Relaxed surfaces of Rh4Zn3Sb (I4/mmm)

Miller indices refer to the conventional cell with roughly a = 4.4 Å, c = 12.2 Å. A slab's termination, or an adsorbate's site, needn't be the most stable one. Unless it was free, the lattice is the bulk crystal's, which may come from another functional.

A (112) slab with O added as an adsorbate (1 O, 16 Rh, 4 Sb and 12 Zn atoms), relaxed in r2SCAN with the first 17 atoms held:
33
Lattice="6.1129 0 0 0 6.7724 0 0 0 25.1852" pbc="T T F"
Zn 0 1.167 6.105
Rh 1.539 6.043 6.813
Rh 4.574 6.043 6.813
Zn 0 4.027 7.118
Sb 3.056 3.967 7.081
Rh 1.533 2.009 7.906
Rh 4.58 2.009 7.906
Zn 3.056 0.045 8.69
Zn 0 6.65 8.69
Rh 1.552 4.661 9.3
Rh 4.561 4.661 9.3
Sb 0 2.638 9.93
Zn 3.056 2.62 9.945
Rh 1.526 0.592 10.703
Rh 4.587 0.592 10.703
Zn 3.056 5.275 11.313
Zn 0 5.386 11.372
Rh 1.521 3.305 12
Rh 4.592 3.305 12
Sb 3.056 1.249 12.737
Zn 0 1.262 12.718
Rh 1.48 5.989 13.396
Rh 4.633 5.989 13.396
Zn 3.056 4.02 13.983
Zn 0 3.888 14.073
Rh 1.505 1.895 14.738
Rh 4.608 1.896 14.738
Zn 3.057 6.719 15.489
Sb 0 6.688 15.645
Rh 1.627 4.665 15.975
Rh 4.486 4.664 15.975
Zn 3.057 2.372 16.636
O 3.056 4.127 17.326

A (112) slab with O added as an adsorbate (1 O, 16 Rh, 4 Sb and 12 Zn atoms), relaxed in r2SCAN with the first 17 atoms held:
33
Lattice="6.1129 0 0 0 6.7724 0 0 0 25.1852" pbc="T T F"
Zn 0 1.167 6.105
Rh 1.539 6.043 6.813
Rh 4.574 6.043 6.813
Zn 0 4.027 7.118
Sb 3.056 3.967 7.081
Rh 1.533 2.009 7.906
Rh 4.58 2.009 7.906
Zn 3.056 0.045 8.69
Zn 0 6.65 8.69
Rh 1.552 4.661 9.3
Rh 4.561 4.661 9.3
Sb 0 2.638 9.93
Zn 3.056 2.62 9.945
Rh 1.526 0.592 10.703
Rh 4.587 0.592 10.703
Zn 3.056 5.275 11.313
Zn 0 5.386 11.372
Rh 1.525 3.307 11.988
Rh 4.588 3.307 11.988
Zn 0 1.243 12.703
Sb 3.056 1.264 12.74
Rh 1.526 5.996 13.425
Rh 4.587 5.996 13.425
Zn 0 3.898 14.011
Zn 3.056 3.991 13.997
Rh 1.47 1.906 14.72
Rh 4.643 1.906 14.72
Zn 3.056 0.074 15.543
Sb 0 6.638 15.561
Rh 1.579 4.529 15.993
Rh 4.534 4.529 15.993
Zn 3.056 2.501 16.553
O 3.056 5.539 16.923

A (112) slab (16 Rh, 4 Sb and 12 Zn atoms), relaxed in r2SCAN with the first 17 atoms held:
32
Lattice="6.1129 0 0 0 6.7724 0 0 0 25.1852" pbc="T T F"
Zn 0 1.167 6.105
Rh 1.539 6.043 6.813
Rh 4.574 6.043 6.813
Zn 0 4.027 7.118
Sb 3.056 3.967 7.081
Rh 1.533 2.009 7.906
Rh 4.58 2.009 7.906
Zn 3.056 0.045 8.69
Zn 0 6.65 8.69
Rh 1.552 4.661 9.3
Rh 4.561 4.661 9.3
Sb 0 2.638 9.93
Zn 3.056 2.62 9.945
Rh 1.526 0.592 10.703
Rh 4.587 0.592 10.703
Zn 3.056 5.275 11.313
Zn 0 5.386 11.372
Rh 1.53 3.298 11.983
Rh 4.583 3.298 11.983
Zn 0 1.269 12.741
Sb 3.056 1.252 12.754
Rh 1.504 5.998 13.383
Rh 4.609 5.998 13.383
Zn 0 3.843 14
Zn 3.056 4.008 13.991
Rh 1.524 1.876 14.776
Rh 4.589 1.876 14.776
Zn 3.057 6.634 15.557
Sb 0 6.687 15.605
Rh 1.525 4.615 15.871
Rh 4.588 4.614 15.871
Zn 3.057 2.711 16.582

A (112) slab with CO added as an adsorbate (1 C, 1 O, 16 Rh, 4 Sb and 12 Zn atoms), relaxed in r2SCAN with the first 17 atoms held:
34
Lattice="6.1129 0 0 0 6.7724 0 0 0 25.1852" pbc="T T F"
Zn 0 1.167 6.105
Rh 1.539 6.043 6.813
Rh 4.574 6.043 6.813
Zn 0 4.027 7.118
Sb 3.056 3.967 7.081
Rh 1.533 2.009 7.906
Rh 4.58 2.009 7.906
Zn 3.056 0.045 8.69
Zn 0 6.65 8.69
Rh 1.552 4.661 9.3
Rh 4.561 4.661 9.3
Sb 0 2.638 9.93
Zn 3.056 2.62 9.945
Rh 1.526 0.592 10.703
Rh 4.587 0.592 10.703
Zn 3.056 5.275 11.313
Zn 0 5.386 11.372
Rh 1.541 3.299 11.994
Rh 4.572 3.299 11.994
Sb 3.056 1.238 12.738
Zn 0 1.261 12.744
Rh 1.511 5.979 13.397
Rh 4.602 5.979 13.397
Zn 0 3.831 13.97
Zn 3.056 4.008 14.078
Rh 1.556 1.85 14.764
Rh 4.557 1.85 14.764
Zn 3.056 6.525 15.537
Sb 0 6.707 15.577
Rh 1.375 4.502 16.002
Rh 4.738 4.502 16.002
Zn 3.056 2.722 16.616
C 0 3.742 17.271
O 0 3.159 18.285

A (112) slab with CO added as an adsorbate (1 C, 1 O, 16 Rh, 4 Sb and 12 Zn atoms), relaxed in r2SCAN with the first 17 atoms held:
34
Lattice="6.1129 0 0 0 6.7724 0 0 0 25.1852" pbc="T T F"
Zn 0 1.167 6.105
Rh 1.539 6.043 6.813
Rh 4.574 6.043 6.813
Zn 0 4.027 7.118
Sb 3.056 3.967 7.081
Rh 1.533 2.009 7.906
Rh 4.58 2.009 7.906
Zn 3.056 0.045 8.69
Zn 0 6.65 8.69
Rh 1.552 4.661 9.3
Rh 4.561 4.661 9.3
Sb 0 2.638 9.93
Zn 3.056 2.62 9.945
Rh 1.526 0.592 10.703
Rh 4.587 0.592 10.703
Zn 3.056 5.275 11.313
Zn 0 5.386 11.372
Rh 1.528 3.301 11.997
Rh 4.579 3.299 11.983
Sb 3.051 1.242 12.737
Zn 6.109 1.257 12.725
Rh 1.498 5.966 13.429
Rh 4.593 5.994 13.374
Zn 6.107 3.854 14.01
Zn 3.06 4.025 14.03
Rh 1.527 1.882 14.727
Rh 4.577 1.892 14.746
Zn 3.064 6.646 15.579
Sb 6.097 6.74 15.58
Rh 4.631 4.646 15.905
Rh 1.477 4.64 16.035
Zn 3.072 2.733 16.53
C 1.134 4.293 17.815
O 0.881 4.116 18.924
